Relaxed surfaces of ZrPb2 (P6222)

Miller indices refer to the conventional cell with roughly a = 5.7 Å, c = 7.9 Å. A slab's termination, or an adsorbate's site, needn't be the most stable one. Unless it was free, the lattice is the bulk crystal's, which may come from another functional.

A (11-21) slab (18 Pb and 9 Zr atoms), relaxed in RPBE with the first 9 atoms held:
27
Lattice="9.9163 0 0 4.763 8.6975 0 0 0 21.4715" pbc="T T F"
Pb 7.805 3.619 10.242
Pb 9.477 0.745 10.315
Zr 6.064 6.531 10.279
Pb 5.645 1.334 10.736
Pb 3.881 4.31 10.736
Zr 12.103 7.171 10.736
Pb 2.603 0.537 11.229
Zr 10.801 3.462 11.193
Pb 9.084 6.387 11.156
Pb 7.779 5.749 7.473
Pb 1.493 0.028 7.616
Pb 7.21 0.745 7.795
Pb 2.883 2.778 7.903
Pb 4.047 6.301 7.894
Zr 9.674 2.696 8.008
Zr 5.782 3.57 8.207
Pb 10.837 5.413 8.56
Zr 9.179 8.311 8.58
Zr 7.744 1.585 12.891
Pb 4.336 7.437 12.912
Zr 3.618 2.288 13.264
Zr 7.278 7.151 13.464
Pb 5.705 4.45 13.568
Pb 11.972 5.121 13.578
Pb 10.173 8.376 13.677
Pb 8.784 4.349 13.856
Pb 10.663 1.583 13.998

A (11-21) slab with N added as an adsorbate (1 N, 18 Pb and 9 Zr atoms), relaxed in RPBE with the first 15 atoms held:
28
Lattice="9.9163 0 0 4.763 8.6975 0 0 0 21.4715" pbc="T T F"
Pb 7.779 5.749 6.223
Pb 1.493 0.028 6.366
Pb 7.21 0.745 6.545
Pb 4.047 6.301 6.644
Pb 2.883 2.778 6.653
Zr 9.674 2.696 6.758
Zr 5.782 3.57 6.957
Pb 10.837 5.413 7.31
Zr 9.179 8.311 7.33
Pb 7.805 3.619 8.992
Zr 6.064 6.531 9.029
Pb 9.477 0.745 9.065
Pb 5.645 1.334 9.486
Pb 3.881 4.31 9.486
Zr 12.103 7.171 9.486
Zr 10.834 3.393 9.675
Pb 2.56 0.582 9.847
Pb 9.238 6.466 9.98
Zr 7.669 1.547 11.621
Pb 4.395 7.451 11.685
Zr 3.811 1.748 12.304
Pb 12.067 4.852 12.285
Zr 7.424 7.289 12.306
Pb 8.712 4.325 12.448
Pb 5.605 4.362 12.604
Pb 10.588 1.753 12.755
Pb 10.712 7.914 12.782
N 3.571 0.062 13.283

A (11-21) slab (18 Pb and 9 Zr atoms), relaxed in RPBE with the first 15 atoms held:
27
Lattice="9.9163 0 0 4.763 8.6975 0 0 0 21.4715" pbc="T T F"
Pb 7.779 5.749 6.223
Pb 1.493 0.028 6.366
Pb 7.21 0.745 6.545
Pb 4.047 6.301 6.644
Pb 2.883 2.778 6.653
Zr 9.674 2.696 6.758
Zr 5.782 3.57 6.957
Pb 10.837 5.413 7.31
Zr 9.179 8.311 7.33
Pb 7.805 3.619 8.992
Zr 6.064 6.531 9.029
Pb 9.477 0.745 9.065
Pb 5.645 1.334 9.486
Pb 3.881 4.31 9.486
Zr 12.103 7.171 9.486
Pb 2.555 0.531 9.739
Zr 10.836 3.418 9.73
Pb 9.228 6.408 9.934
Zr 7.698 1.522 11.655
Pb 4.289 7.402 11.671
Zr 3.598 2.193 11.908
Zr 7.237 7.153 12.045
Pb 5.647 4.411 12.317
Pb 11.932 5.009 12.262
Pb 8.733 4.307 12.502
Pb 10.138 8.348 12.451
Pb 10.647 1.564 12.626
